Relaxed surfaces of FeRh2S4 (Fd-3m)

Miller indices refer to the conventional cell with roughly a = 9.9 Å. A slab's termination, or an adsorbate's site, needn't be the most stable one. Unless it was free, the lattice is the bulk crystal's, which may come from another functional.

A (100) slab (6 Fe, 12 Rh and 24 S atoms, net moment 2 μB), relaxed in r2SCAN with the first 14 atoms held:
42
Lattice="6.9874 0 0 0.0388 6.9872 0 0 0 28.0706" pbc="T T F"
Fe 5.26 3.494 12.125
S 0.14 0.009 13.257
S 3.392 6.978 13.257
Rh 1.757 1.747 13.363
Rh 1.776 5.24 13.363
S 0.159 3.503 13.469
S 3.373 3.485 13.469
Fe 5.241 0 14.602
S 1.766 1.887 15.735
S 1.766 5.1 15.735
Rh 0.019 3.494 15.84
Rh 3.513 3.494 15.84
S 5.26 1.887 15.946
S 5.26 5.1 15.946
S 3.727 0.009 8.225
S 6.793 6.978 8.225
S 3.692 3.5 8.467
S 6.828 3.487 8.467
Rh 5.251 1.792 8.627
Rh 5.269 5.196 8.627
Fe 1.747 0 9.195
Fe 1.766 3.494 9.598
Rh 3.619 0 10.932
Rh 6.862 0 10.932
S 5.243 1.644 10.865
S 1.751 1.651 10.92
S 1.782 5.336 10.92
S 5.276 5.343 10.865
Fe 1.747 0 17.063
S 3.665 3.5 18.231
S 6.855 3.487 18.231
Rh 5.25 1.716 18.321
Rh 5.27 5.271 18.321
S 3.627 0.007 18.433
S 6.892 6.981 18.433
Fe 1.766 3.494 19.614
Rh 0.004 0 20.668
Rh 3.49 0 20.668
S 5.241 1.561 20.693
S 5.279 5.426 20.693
S 1.749 1.613 20.846
S 1.783 5.374 20.846

A (311) slab (8 Fe, 16 Rh and 32 S atoms, net moment 2.1 μB), relaxed in r2SCAN with the first 22 atoms held:
56
Lattice="6.9874 0 0 -3.4355 11.5929 0 0 0 26.277" pbc="T T F"
Rh 1.757 2.638 10.994
Rh 0.039 8.434 10.994
Rh 3.532 8.434 10.994
Fe 5.241 0.529 11.368
S -1.708 9.932 11.586
S 0.159 4.18 11.84
S 3.373 4.164 11.833
S 1.786 9.842 11.777
Rh 1.776 5.796 12.487
S 0.179 7.429 13.142
S 3.392 7.413 13.135
S 1.766 1.751 13.198
S 5.26 1.661 13.389
Fe -1.689 11.064 13.607
Rh 0.019 3.158 13.981
Rh 3.513 3.158 13.981
Rh 1.795 8.955 13.981
Fe -1.708 6.846 14.354
S 1.766 4.656 14.572
S 5.26 4.566 14.763
S 0.198 10.497 14.826
S 3.412 10.481 14.819
S 3.443 6.444 6.589
S 5.237 0.788 7.126
S 1.743 0.651 7.419
Rh 0.001 2.048 8.035
Fe 3.462 4.763 7.963
Rh 3.486 2.033 8.098
S 5.271 3.637 8.656
Rh 3.575 7.165 8.715
Fe 1.638 10.797 8.665
S 1.722 3.518 8.775
S -0.107 9.436 8.849
S 3.531 9.55 8.895
Rh -1.698 11.059 9.492
S 0.118 1.102 10.146
S 3.374 1.05 10.193
S -1.736 6.93 10.312
S 1.81 6.943 10.369
Fe 5.267 4.716 10.637
Rh 5.254 0.496 15.489
S -0.175 2.159 16.14
S 3.711 2.183 16.181
S 1.757 8.049 16.193
S -1.753 7.917 16.345
Fe 1.93 5.769 16.542
Fe 1.765 1.247 16.869
Rh 3.521 9.474 16.883
Rh 5.344 3.859 16.95
Rh -0.006 9.443 16.993
S 1.78 10.896 17.553
S 0.172 5.082 17.685
S -1.772 10.82 17.757
S 3.633 5.238 17.857
Rh -1.435 6.568 18.13
S -0.273 8.242 18.973

A (111) slab (4 Fe, 8 Rh and 16 S atoms, net moment 2 μB), relaxed in r2SCAN with the first 11 atoms held:
28
Lattice="6.9874 0 0 -3.4743 6.0624 0 0 0 25.0469" pbc="T T F"
S 1.766 3.026 11.277
S 3.653 0.08 11.399
S 6.867 0.07 11.385
S 5.26 2.853 11.399
Fe -1.708 5.039 12.167
Rh 5.27 0.995 12.88
Fe 1.786 3.014 13.594
S -0.101 1.911 14.361
S 3.673 1.921 14.376
S 1.805 5.2 14.361
S -1.689 5.028 14.483
Rh 1.781 3.017 7.32
Fe -1.718 5.045 8.357
S 0.169 3.951 8.646
S 1.762 1.166 8.658
S 3.377 3.954 8.658
S 5.26 1.001 8.779
Rh 0.01 1.999 10.032
Rh 3.532 2.003 10.028
Rh 1.784 5.06 10.032
Rh -1.698 2.997 15.774
Rh -3.443 6.044 15.781
Rh 0.068 6.046 15.774
Fe 1.821 2.994 16.523
S 5.283 0.988 17.001
S 1.792 0.849 17.099
S -0.041 4.073 17.069
S 3.667 4.086 17.099

A (311) slab (8 Fe, 16 Rh and 32 S atoms, net moment 1.4 μB), relaxed in r2SCAN with the first 23 atoms held:
56
Lattice="6.9874 0 0 -3.4355 11.5929 0 0 0 25.6375" pbc="T T F"
S 0.14 1.112 10.811
S 3.354 1.096 10.803
S -1.708 7.027 10.867
S 1.786 6.937 11.058
Fe 5.26 4.747 11.276
Rh 1.757 2.638 11.649
Rh 0.039 8.434 11.649
Rh 3.532 8.434 11.649
Fe 5.241 0.529 12.023
S -1.708 9.932 12.24
S 1.786 9.842 12.431
S 0.159 4.18 12.495
S 3.373 4.164 12.487
Rh 1.776 5.796 13.142
S 0.179 7.429 13.797
S 3.392 7.413 13.79
S 1.766 1.751 13.853
S 5.26 1.661 14.044
Fe -1.689 11.064 14.262
Rh 0.019 3.158 14.635
Rh 3.513 3.158 14.635
Rh 1.795 8.955 14.635
Fe -1.708 6.846 15.009
Rh 5.266 4.733 7.544
S 5.245 0.832 7.771
S -0.111 6.301 7.911
S 3.664 6.309 7.914
S 1.75 0.687 8.048
Rh -0.009 2.111 8.721
Rh 3.512 2.108 8.722
Rh -1.712 7.804 8.714
Fe 1.79 10.392 8.683
Fe 1.776 5.794 9.037
S 1.754 3.519 9.436
S 5.246 3.547 9.351
S -0.132 9.453 9.473
S 3.711 9.461 9.478
Rh -1.697 11.114 10.154
S 1.768 4.635 15.197
S 5.261 4.549 15.387
S 0.196 10.468 15.496
S 3.411 10.458 15.492
Rh 5.247 0.481 16.122
S -0.174 2.154 16.793
S 3.696 2.163 16.798
S -1.696 7.974 16.933
S 1.797 8.02 16.858
Fe 1.778 5.68 17.253
Rh 5.264 3.892 17.546
Rh 0.039 9.459 17.508
Rh 3.56 9.457 17.509
Fe 1.761 1.256 17.566
S 1.8 10.879 18.205
S -0.037 5.203 18.35
S 3.593 5.217 18.355
S -1.694 10.781 18.373

A (110) slab (6 Fe, 12 Rh and 24 S atoms), relaxed in r2SCAN with the first 14 atoms held:
42
Lattice="6.9874 0 0 0 9.909 0 0 0 23.2231" pbc="T T F"
Rh 3.474 0 10.673
Rh 6.968 0 10.673
S 3.614 2.372 10.664
S 6.828 2.372 10.682
Fe 1.727 3.716 10.673
Fe 5.221 6.193 10.673
S 0.121 7.537 10.664
S 3.334 7.537 10.682
S 5.221 0.106 12.279
S 1.727 9.803 12.279
Rh 5.211 2.477 12.419
Rh 1.718 7.432 12.419
S 5.202 4.849 12.559
S 1.708 5.06 12.559
S 3.636 2.641 7.129
S 6.825 2.641 7.136
S 0.142 7.27 7.128
S 3.33 7.269 7.134
Rh 3.48 4.954 7.377
Rh 6.975 4.955 7.377
Fe 5.231 8.056 7.95
Fe 1.738 1.854 7.951
S 5.227 4.846 8.777
S 1.734 5.064 8.777
Rh 5.227 2.499 8.882
Rh 1.733 7.411 8.882
S 5.222 0.115 9.09
S 1.728 9.795 9.09
Fe 1.714 1.195 14.197
S 3.576 2.591 14.155
S 6.837 2.592 14.162
Rh 3.456 4.955 14.193
Rh 6.951 4.954 14.193
S 0.083 7.318 14.156
S 3.343 7.317 14.162
Fe 5.208 8.714 14.197
Rh 5.204 2.359 15.723
Rh 1.711 7.549 15.724
S 5.203 4.73 15.798
S 1.71 5.179 15.799
S 5.205 0.084 15.948
S 1.714 9.826 15.948

A (210) slab (10 Fe, 20 Rh and 40 S atoms), relaxed in r2SCAN with the first 23 atoms held:
70
Lattice="9.909 0 0 -4.9545 11.0296 0 0 0 25.595" pbc="T T F"
Fe 6.193 2.745 11.096
S -0.106 6.568 11.513
Rh 0 1.088 11.649
S 2.372 1.218 11.597
Rh -2.477 6.603 11.649
S 7.537 0.958 11.702
S 5.06 6.638 11.785
Fe -1.239 10.461 12.203
S 0.106 3.254 12.62
S 2.583 8.934 12.703
Rh 2.477 3.289 12.756
S -2.583 8.674 12.809
Rh 4.955 8.804 12.756
S 4.849 3.324 12.892
Fe 1.239 7.147 13.309
S 4.849 10.97 13.727
S 7.326 5.62 13.81
S 2.583 5.36 13.916
Rh 4.955 5.49 13.863
Rh 2.477 11.005 13.863
S 5.06 0.011 13.999
Fe -1.239 3.833 14.416
S 5.06 7.656 14.833
S 7.32 3.468 7.089
S 2.877 3.288 7.323
Rh 5.032 3.708 7.609
S 2.662 0.141 8.191
S 2.312 10.849 8.349
Fe 8.139 1.86 8.385
Rh 7.254 5.427 8.398
S -0.248 5.574 8.436
S 4.918 5.791 8.398
Rh 4.959 0.041 8.527
Fe -3.399 9.563 9.228
S 4.877 2.187 9.269
Rh 2.536 2.208 9.363
S 2.271 7.836 9.352
S -2.391 7.545 9.45
Rh -0.046 7.683 9.48
S 0.129 2.263 9.586
Fe 3.575 6.176 10.095
S 0.089 9.839 10.416
Rh -0.045 4.422 10.541
S 7.501 4.533 10.49
Rh 2.449 9.876 10.511
S 2.351 4.254 10.58
S 4.815 9.965 10.682
S 7.336 2.036 15.025
Rh 5.001 2.151 15.004
S 2.602 2.299 14.96
Rh -2.461 7.754 14.97
S -0.13 7.687 15.088
Fe 1.216 0.512 15.555
S 4.823 4.373 16
Rh 2.403 4.455 15.978
S 2.403 9.947 15.999
S 0.096 4.392 16.123
Rh 0.028 9.859 16.084
S -2.353 9.762 16.163
Fe 3.65 8.121 16.63
Rh 7.597 0.944 16.993
S 5.225 0.985 17.062
Fe 6.01 6.043 17.103
Rh -0.129 6.54 17.069
S 2.187 6.458 17.113
S -0.048 1.003 17.233
Rh -2.402 8.017 17.724
S -0.216 8.662 18.114
S 5.23 7.876 18.194
S -2.005 5.845 18.322

A (211) slab (12 Fe, 24 Rh and 48 S atoms, net moment 4 μB), relaxed in r2SCAN with the first 36 atoms held:
84
Lattice="6.9874 0 0 0.0776 17.1311 0 0 0 26.4751" pbc="T T F"
S 1.805 15.653 11.05
Fe 5.241 0.716 11.217
Rh 1.757 2.858 11.217
Fe 5.26 4.999 11.217
S 5.279 7.316 11.212
Rh 5.289 11.423 11.217
S 5.299 15.531 11.222
S 1.786 7.194 11.384
S 3.692 12.917 12.146
S 6.906 12.902 12.136
Rh 0.039 8.566 12.227
Rh 3.532 8.566 12.227
S 0.159 4.229 12.319
S 3.373 4.214 12.308
S 5.279 9.937 13.07
S 1.766 1.6 13.232
Rh 1.776 5.708 13.238
S 1.786 9.815 13.243
Fe 1.805 12.132 13.238
Rh 5.308 14.273 13.238
Fe 1.824 16.415 13.238
S 5.26 1.478 13.405
Rh 0.019 2.85 14.248
Rh 3.513 2.85 14.248
S 0.179 7.201 14.167
S 3.392 7.186 14.157
S 3.711 15.644 14.339
S 6.925 15.63 14.329
S 1.766 4.222 15.091
S 5.26 4.099 15.264
Fe 5.279 6.416 15.258
Rh 1.795 8.558 15.258
Fe 5.299 10.699 15.258
S 5.318 13.016 15.253
Rh 5.328 17.123 15.258
S 1.825 12.893 15.426
S 5.246 1.699 7.163
S 1.752 1.583 7.345
Rh 5.269 5.599 7.546
S 3.661 7.106 8.139
S 6.885 7.099 8.141
Rh 3.515 2.838 8.271
Rh 6.979 2.838 8.271
S 3.46 15.728 8.307
S 0.14 15.757 8.334
Fe 5.282 16.999 8.467
S 5.249 4.15 9.14
Rh 1.741 0.051 9.216
S 1.756 4.128 9.196
Fe 1.779 6.413 9.192
Rh 5.276 8.443 9.223
S 1.804 13.047 9.172
S 5.299 12.912 9.376
Fe 1.788 10.954 9.791
S 0.12 1.489 10.177
S 3.383 1.478 10.168
Rh 3.56 14.274 10.181
Rh 7.038 14.277 10.188
S 3.723 9.916 10.257
S 6.839 9.911 10.254
S 3.702 1.518 16.211
S 6.813 1.514 16.208
Rh 0.064 14.277 16.27
Rh 3.579 14.276 16.265
S 0.195 9.894 16.368
S 3.409 9.887 16.364
Fe 1.763 0.599 16.893
S 5.317 15.641 17.099
Rh 5.264 3.066 17.268
Fe 1.775 4.864 17.302
S 1.795 7.242 17.301
Rh 1.806 11.352 17.263
S 1.823 15.526 17.289
S 5.288 7.194 17.353
Rh 0.04 8.548 18.17
Rh 3.554 8.547 18.172
S 0.217 12.871 18.198
S 3.409 12.865 18.195
S 3.586 4.21 18.318
S 6.947 4.21 18.312
Fe 5.306 11.898 18.81
S 1.798 9.815 19.126
S 5.291 9.744 19.196
Rh 1.817 14.191 19.177

A (211) slab (12 Fe, 24 Rh and 48 S atoms, net moment 2.4 μB), relaxed in r2SCAN with the first 36 atoms held:
84
Lattice="6.9874 0 0 0.0776 17.1311 0 0 0 26.4751" pbc="T T F"
S 1.805 15.653 11.05
Fe 5.241 0.716 11.217
Rh 1.757 2.858 11.217
Fe 5.26 4.999 11.217
S 5.279 7.316 11.212
Rh 5.289 11.423 11.217
S 5.299 15.531 11.222
S 1.786 7.194 11.384
S 3.692 12.917 12.146
S 6.906 12.902 12.136
Rh 0.039 8.566 12.227
Rh 3.532 8.566 12.227
S 0.159 4.229 12.319
S 3.373 4.214 12.308
S 5.279 9.937 13.07
S 1.766 1.6 13.232
Rh 1.776 5.708 13.238
S 1.786 9.815 13.243
Fe 1.805 12.132 13.238
Rh 5.308 14.273 13.238
Fe 1.824 16.415 13.238
S 5.26 1.478 13.405
Rh 0.019 2.85 14.248
Rh 3.513 2.85 14.248
S 0.179 7.201 14.167
S 3.392 7.186 14.157
S 3.711 15.644 14.339
S 6.925 15.63 14.329
S 1.766 4.222 15.091
S 5.26 4.099 15.264
Fe 5.279 6.416 15.258
Rh 1.795 8.558 15.258
Fe 5.299 10.699 15.258
S 5.318 13.016 15.253
Rh 5.328 17.123 15.258
S 1.825 12.893 15.426
S 5.247 1.753 7.127
S 1.753 1.58 7.345
Rh 5.267 5.645 7.524
S 3.648 7.122 8.139
S 6.896 7.113 8.14
Rh 3.513 2.859 8.248
Rh 6.982 2.861 8.248
Fe 5.305 16.889 8.161
S 0.195 15.713 8.297
S 3.431 15.703 8.289
S 5.25 4.182 9.114
Rh 1.744 0.038 9.208
S 1.756 4.138 9.199
Fe 1.777 6.425 9.191
Rh 5.276 8.443 9.219
S 1.806 13.039 9.189
S 5.299 12.911 9.372
Fe 1.789 10.949 9.812
S 0.124 1.52 10.127
S 3.376 1.513 10.121
Rh 3.558 14.273 10.177
Rh 7.043 14.274 10.181
S 3.724 9.913 10.263
S 6.839 9.908 10.26
S 3.701 1.517 16.214
S 6.816 1.514 16.212
Rh 3.58 14.276 16.265
Rh 7.05 14.277 16.269
S 0.193 9.892 16.368
S 3.411 9.884 16.364
Fe 1.764 0.596 16.904
S 5.317 15.642 17.097
Rh 5.264 3.066 17.27
Fe 1.775 4.863 17.3
S 1.795 7.237 17.298
Rh 1.807 11.349 17.263
S 1.824 15.523 17.294
S 5.289 7.181 17.358
Rh 0.04 8.541 18.17
Rh 3.554 8.539 18.172
S 0.216 12.866 18.196
S 3.411 12.861 18.194
S 3.586 4.211 18.316
S 6.948 4.211 18.309
Fe 5.306 11.888 18.807
S 1.798 9.808 19.122
S 5.292 9.734 19.199
Rh 1.817 14.184 19.177

A (511) slab (12 Fe, 24 Rh and 48 S atoms, net moment 1.3 μB), relaxed in r2SCAN with the first 33 atoms held:
84
Lattice="6.9874 0 0 -3.3966 18.1572 0 0 0 25.9471" pbc="T T F"
Fe -1.65 17.819 10.849
S 1.766 4.936 10.947
S 3.431 14.14 10.983
S 0.218 14.158 10.988
S 5.26 4.878 11.151
Rh 1.834 15.801 11.564
S 1.805 8.566 11.977
S 3.451 17.444 12.14
S 0.237 17.461 12.145
S 5.299 8.508 12.18
Fe -1.669 13.782 12.279
Rh 5.25 1.005 12.517
Rh 0.058 10.083 12.517
Rh 3.552 10.083 12.517
Fe 1.786 6.384 12.756
S -0.121 2.705 12.89
S 3.653 2.723 12.895
S 1.805 11.658 12.854
S -1.689 11.6 13.057
Rh 5.27 4.366 13.471
S 1.844 15.288 13.884
S -0.101 6.009 14.046
S 3.673 6.026 14.051
S -1.65 15.231 14.087
Fe 1.766 2.347 14.186
Rh 5.289 7.727 14.424
Rh 0.097 16.805 14.424
Rh 3.591 16.805 14.424
Fe 1.824 13.106 14.662
S 5.24 0.223 14.761
S -0.082 9.427 14.796
S 3.692 9.445 14.801
S 1.747 0.165 14.964
S 0.044 0.775 7.332
S 3.477 0.782 7.318
Rh 1.759 2.148 7.908
S -1.666 13.393 8.17
S 0.227 3.973 8.311
S 3.307 3.962 8.308
S 1.827 13.309 8.37
Fe 5.248 0.432 8.488
Rh 1.775 5.647 8.818
Rh 0.066 14.825 8.826
Rh 3.591 14.824 8.828
S -1.663 16.387 9.122
S 0.206 7.41 9.164
S 3.369 7.393 9.16
S 1.83 16.35 9.231
Fe -1.686 11.492 9.299
Rh 1.798 8.998 9.74
S 1.766 1.864 10.131
S 0.241 10.744 10.222
S 3.376 10.732 10.217
S 5.258 1.832 10.302
Fe 5.281 7.09 10.345
Rh 0.048 3.377 10.616
Rh 3.482 3.377 10.616
Rh 1.816 12.487 10.62
Rh -1.681 11.188 15.4
S 5.269 3.858 15.817
S 1.777 3.889 15.855
S -0.052 12.781 15.988
S 3.699 12.791 15.99
Fe 1.805 9.046 16.199
Rh 0.071 5.373 16.274
Rh 3.486 5.375 16.273
Rh -1.663 14.454 16.346
Fe 5.25 1.68 16.578
Fe 5.324 8.881 16.667
S -0.09 16.199 16.734
S 3.767 16.209 16.737
S 1.778 6.856 16.885
S 5.273 6.708 17.03
Rh -1.647 17.95 17.22
Fe 1.839 15.492 17.67
S 0.161 1.415 17.766
S 3.35 1.407 17.766
Rh 1.76 3.056 17.835
S 1.819 10.591 17.85
S -1.672 10.691 17.924
Rh 0.101 12.183 18.16
Rh 3.542 12.183 18.158
S -1.672 13.702 18.613
S 1.823 13.61 18.827

A (331) slab (10 Fe, 20 Rh and 40 S atoms, net moment 1.5 μB), relaxed in r2SCAN with the first 28 atoms held:
70
Lattice="6.9874 0 0 3.4743 15.2686 0 0 0 25.7994" pbc="T T F"
S 3.334 8.139 10.839
S 7.108 8.135 10.821
S 1.727 0.329 11.015
S 5.221 0.535 10.966
Fe 5.221 6.828 11.138
Rh 5.211 13.257 11.421
Fe 1.727 4.417 11.705
S 5.221 10.916 11.828
S 8.715 10.71 11.876
S 3.614 3.106 12.003
S 6.828 3.11 12.021
Rh 3.474 0.799 12.555
Rh 6.968 0.799 12.555
Rh 8.705 8.434 12.555
S 3.595 13.757 13.089
S 6.808 13.761 13.106
S 1.708 6.157 13.234
S 5.202 5.951 13.282
Fe 8.695 12.451 13.405
Rh 5.211 3.611 13.688
Fe 5.202 10.039 13.972
S 1.727 1.064 14.143
S 5.221 1.27 14.095
S 3.315 8.733 14.288
S 7.089 8.728 14.271
Rh 3.455 6.422 14.822
Rh 6.949 6.422 14.822
Rh 5.192 14.056 14.822
S 7.118 7.048 7.49
S 3.345 7.052 7.495
S 5.218 14.82 7.492
Fe 5.232 8.088 8.027
Rh 3.454 4.842 8.245
Rh 7.005 4.84 8.246
Rh 5.22 12.696 8.174
S 3.576 2.539 8.541
S 6.882 2.539 8.547
S 5.221 10.275 8.65
S 8.715 9.96 8.751
Fe 1.737 1.273 8.897
Rh 8.721 7.632 9.145
S 5.229 5.055 9.606
S 1.736 5.282 9.594
Fe 8.71 13.944 9.671
S 3.597 12.742 9.765
S 6.839 12.743 9.772
Rh 5.228 2.797 10.256
Rh 6.983 10.45 10.273
Rh 3.459 10.451 10.274
S 3.543 4.13 15.272
S 6.817 4.082 15.419
S 8.704 11.621 15.54
S 5.199 11.791 15.453
Fe 1.702 2.812 15.661
Rh 8.698 9.247 15.978
Fe 5.216 0.427 16.231
S 1.706 6.917 16.35
S 5.214 6.615 16.437
S 6.887 14.331 16.463
S 3.59 14.49 16.6
Rh 4.994 4.279 16.983
Rh 6.876 12.041 16.971
Rh 3.547 12.094 16.968
Fe 5.194 8.801 17.08
S 4.539 2.123 17.631
S 7.094 9.81 17.624
S 3.314 9.866 17.603
S 2.347 1.968 17.699
Rh 5.392 14.947 18.025
S 5.204 12.685 18.574

A (111) slab (8 Fe, 16 Rh and 32 S atoms), relaxed in r2SCAN with the first 22 atoms held:
56
Lattice="7.0067 0 0 0 12.0912 0 0 0 25.7607" pbc="T T F"
S 3.503 1.846 11.521
S 1.602 5.106 11.506
S 5.404 5.106 11.506
S 0 7.891 11.521
S 1.901 11.151 11.506
S 5.106 11.151 11.506
S 0 1.996 11.628
S 3.503 8.042 11.628
Rh 1.752 0.993 12.88
Rh 5.255 0.993 12.88
Rh 0 4.015 12.88
Rh 1.752 7.038 12.88
Rh 5.255 7.038 12.88
Rh 3.503 10.061 12.88
S 0 6.034 14.133
S 3.503 12.08 14.133
S 0 0.139 14.24
S 3.503 6.185 14.24
S 1.602 2.925 14.254
S 5.404 2.925 14.254
S 1.901 8.971 14.254
S 5.106 8.971 14.254
S 2.397 7.388 7.637
S 3.898 10.432 8.416
S 0.372 4.355 8.508
S 2.061 0.954 8.564
S 5.54 1.403 8.629
S 3.793 4.001 8.578
S 5.646 7.275 8.563
S 6.779 10.325 8.582
Rh 0.714 8.295 8.746
Rh 2.263 5.595 8.878
Rh 1.836 10.832 9.241
Fe 3.671 8.289 9.258
Fe 0.354 2.233 9.372
Rh 3.923 0.265 9.794
Rh 6.895 6.041 10.053
Fe 3.518 4.026 10.732
Fe 6.974 10.059 10.823
Fe 3.47 4.017 14.938
Fe 0.015 10.051 15.029
Rh 3.392 8.036 15.707
Rh 0.42 1.721 15.967
Fe 3.858 11.844 16.389
Rh 5.339 3.246 16.52
Fe 0.166 5.791 16.503
Rh 5.766 8.481 16.883
Rh 4.216 5.782 17.017
S 2.036 0.582 17.131
S 5.565 1.032 17.197
S 3.276 3.752 17.179
S 2.142 6.803 17.197
S 0.29 10.075 17.183
S 0.395 3.646 17.343
S 3.875 9.722 17.252
S 5.899 6.688 18.126

A (211) slab (12 Fe, 24 Rh and 48 S atoms), relaxed in r2SCAN with the first 34 atoms held:
84
Lattice="6.9874 0 0 0.0776 17.1311 0 0 0 26.6475" pbc="T T F"
S 0.179 7.201 11.222
S 3.392 7.186 11.212
Rh 0.019 2.85 11.303
Rh 3.513 2.85 11.303
S 3.711 15.644 11.394
S 6.925 15.63 11.384
S 1.766 4.222 12.146
S 5.26 4.099 12.319
Fe 5.279 6.416 12.313
Rh 1.795 8.558 12.313
Fe 5.299 10.699 12.313
S 5.318 13.016 12.308
Rh 5.328 17.123 12.313
S 1.825 12.893 12.481
S 3.653 1.485 13.243
S 6.867 1.471 13.232
Rh 0.078 14.265 13.324
Rh 3.571 14.265 13.324
S 0.198 9.929 13.415
S 3.412 9.914 13.405
S 5.318 15.637 14.167
Fe 1.766 0.701 14.334
Rh 5.27 2.842 14.334
Fe 1.786 4.983 14.334
S 1.805 7.3 14.329
Rh 1.815 11.407 14.334
S 1.824 15.515 14.339
S 5.299 7.178 14.501
Rh 0.058 8.55 15.345
Rh 3.552 8.55 15.345
S 0.218 12.901 15.264
S 3.431 12.886 15.253
S 3.673 4.213 15.436
S 6.886 4.198 15.426
S 6.649 1.757 7.296
S 2.905 0.885 7.443
S 1.846 16.214 8.048
Fe 5.018 0.748 8.312
Rh 1.55 2.576 8.321
S 5.235 7.32 8.28
S 5.035 15.63 8.338
S 1.721 7.199 8.414
S 3.186 12.255 8.484
Fe 5.219 5.129 8.675
Rh 3.138 14.471 8.704
S 3.282 4.123 9.282
Rh 6.964 8.492 9.349
S 6.776 12.802 9.26
S 0.193 4.222 9.369
Rh 3.489 8.465 9.354
Rh 4.774 11.938 10.05
Fe 1.749 12.208 10.191
Rh 5.393 14.462 10.227
Rh 1.766 5.72 10.297
S 5.198 9.73 10.264
S 1.737 9.808 10.258
Fe 1.833 16.388 10.305
S 1.739 1.59 10.361
S 5.246 1.472 10.496
S 1.794 9.927 16.152
S 5.275 9.81 16.285
Fe 5.324 12.141 16.34
S 5.218 1.591 16.389
S 1.692 1.667 16.386
Rh 5.276 5.679 16.35
Rh 1.914 14.062 16.425
Fe 5.273 16.321 16.454
Rh 1.326 16.592 16.591
Rh 3.463 2.908 17.299
Rh 6.975 2.932 17.293
S 3.718 7.186 17.285
S 6.807 7.27 17.36
S 3.317 15.714 17.384
Rh 6.638 14.054 17.936
Fe 1.756 6.267 17.967
S 5.209 4.2 18.233
S 6.72 16.269 18.155
Rh 5.091 8.826 18.327
Fe 1.58 10.648 18.335
S 1.544 12.896 18.314
S 1.735 4.077 18.368
S 5.332 12.32 18.596
S 6.455 10.512 19.202
S 3.215 9.658 19.359

A (100) slab (4 Fe, 8 Rh and 16 S atoms), relaxed in r2SCAN:
28
Lattice="6.9874 0 0 0.0388 6.9872 0 0 0 24.249" pbc="T T F"
S 3.593 0.614 7.119
S 6.874 0.609 7.12
Rh 1.74 0.612 8.343
Fe 5.233 0.612 8.458
S 1.757 2.516 9.623
S 1.762 5.695 9.623
S 5.25 2.53 9.723
Rh 0.033 4.105 9.696
Rh 3.486 4.107 9.696
S 5.256 5.681 9.723
Fe 1.74 0.612 10.954
S 3.643 4.112 12
S 6.864 4.099 12
Rh 5.243 2.359 12.124
Rh 5.263 5.852 12.125
S 3.623 0.618 12.249
S 6.844 0.606 12.249
Fe 1.759 4.106 13.296
S 5.236 2.187 14.526
S 5.269 6.024 14.526
Rh 0.014 0.611 14.553
Rh 3.466 0.613 14.553
S 1.742 2.202 14.626
S 1.776 6.01 14.626
Fe 5.254 4.106 15.791
Rh 1.759 4.105 15.906
S 3.612 4.109 17.129
S 6.894 4.102 17.13

A (100) slab with H added as an adsorbate (4 Fe, 1 H, 8 Rh and 16 S atoms, net moment 0.4 μB), relaxed in r2SCAN with the first 15 atoms held:
29
Lattice="6.9874 0 0 0.0388 6.9872 0 0 0 24.249" pbc="T T F"
S 3.593 0.614 5.869
S 6.874 0.609 5.87
Rh 1.74 0.612 7.093
Fe 5.233 0.612 7.208
S 1.757 2.516 8.373
Rh 0.033 4.105 8.446
Rh 3.486 4.107 8.446
S 1.762 5.695 8.373
S 5.25 2.53 8.473
S 5.256 5.681 8.473
Fe 1.74 0.612 9.704
S 3.643 4.112 10.75
S 6.864 4.099 10.75
Rh 5.243 2.359 10.874
Rh 5.263 5.852 10.875
S 3.637 0.618 10.975
S 6.85 0.607 11.008
Fe 1.742 4.1 12.041
Rh 0.012 0.606 13.335
Rh 3.459 0.61 13.264
S 5.213 2.208 13.295
S 1.78 6.015 13.344
S 5.247 5.983 13.297
S 1.756 2.199 13.366
Rh 2.101 4.101 14.593
Fe 5.063 4.099 14.599
S 0.038 4.275 15.764
S 3.636 3.965 16.181
H 6.972 3.099 16.418

A (100) slab with H added as an adsorbate (4 Fe, 1 H, 8 Rh and 16 S atoms, net moment 0.5 μB), relaxed in r2SCAN with the first 15 atoms held:
29
Lattice="6.9874 0 0 0.0388 6.9872 0 0 0 24.249" pbc="T T F"
S 3.593 0.614 5.869
S 6.874 0.609 5.87
Rh 1.74 0.612 7.093
Fe 5.233 0.612 7.208
S 1.757 2.516 8.373
Rh 0.033 4.105 8.446
Rh 3.486 4.107 8.446
S 1.762 5.695 8.373
S 5.25 2.53 8.473
S 5.256 5.681 8.473
Fe 1.74 0.612 9.704
S 3.643 4.112 10.75
S 6.864 4.099 10.75
Rh 5.243 2.359 10.874
Rh 5.263 5.852 10.875
S 3.633 0.619 10.954
S 6.852 0.606 10.96
Fe 1.767 4.105 12.092
Rh 6.986 0.611 13.326
S 5.222 2.181 13.264
S 5.255 6.03 13.263
Rh 3.464 0.612 13.45
S 1.732 2.194 13.459
S 1.766 6.017 13.456
Fe 5.274 4.106 14.536
Rh 1.645 4.108 14.718
H 3.523 0.61 15
S 3.584 4.109 15.804
S 6.826 4.113 15.977

A (100) slab (4 Fe, 8 Rh and 16 S atoms), relaxed in HSE06+D4 with the first 15 atoms held:
28
Lattice="6.9874 0 0 0.0388 6.9872 0 0 0 24.249" pbc="T T F"
S 3.593 0.614 5.869
S 6.874 0.609 5.87
Rh 1.74 0.612 7.093
Fe 5.233 0.612 7.208
S 1.757 2.516 8.373
Rh 0.033 4.105 8.446
Rh 3.486 4.107 8.446
S 1.762 5.695 8.373
S 5.25 2.53 8.473
S 5.256 5.681 8.473
Fe 1.74 0.612 9.704
S 3.643 4.112 10.75
S 6.864 4.099 10.75
Rh 5.243 2.359 10.874
Rh 5.263 5.852 10.875
S 3.664 0.618 11.043
S 6.803 0.605 11.043
Fe 1.759 4.106 12.067
S 5.237 2.155 13.218
S 5.269 6.056 13.218
Rh 0.003 0.61 13.305
Rh 3.476 0.614 13.305
S 1.739 2.174 13.378
S 1.779 6.038 13.379
Fe 5.254 4.106 14.468
Rh 1.759 4.105 14.64
S 3.625 4.128 15.833
S 6.881 4.083 15.834
